Relaxed structures from a DFT study of the gas-phase oxidative addition Pt(acac)2 + Si2H6 → Pt(SiH3)2(acac)2; acac: acetylacetonate

They can include metastable forms and fragments. Learned potentials proposed many of the starting structures.

A free molecule (10 C, 20 H, 4 O, 1 Pt and 2 Si atoms, singlet), relaxed in ωB97X-D3(BJ):
37
pbc="F F F"
Pt -0.749 0.058 0.451
C 2.213 2.916 -1.224
H 2.131 3.766 -0.527
H 2.313 3.307 -2.245
H 3.112 2.346 -0.947
C 0.993 2.041 -1.05
O 0.972 1.33 -0.015
C -0.028 2.106 -2.04
H 0.164 2.767 -2.885
C -1.245 1.432 -2.065
C -2.185 1.639 -3.226
H -1.786 2.344 -3.966
H -3.149 2.011 -2.845
H -2.375 0.668 -3.708
O -1.727 0.61 -1.195
C 1.641 -1.598 3.554
H 2.397 -2.392 3.599
H 2.086 -0.647 3.883
H 0.819 -1.833 4.248
C 1.078 -1.42 2.166
O 0.184 -0.49 2.124
C 1.54 -2.226 1.131
H 2.295 -2.962 1.406
C 1.148 -2.21 -0.237
C 1.766 -3.226 -1.171
H 2.046 -2.73 -2.112
H 1.003 -3.983 -1.412
H 2.64 -3.728 -0.735
O 0.309 -1.431 -0.755
Si -2.491 -1.316 1.069
H -2.969 -1.043 2.452
H -3.638 -1.195 0.135
H -1.979 -2.716 1.04
Si -1.94 1.663 1.597
H -3.408 1.544 1.384
H -1.663 1.608 3.054
H -1.516 2.99 1.066
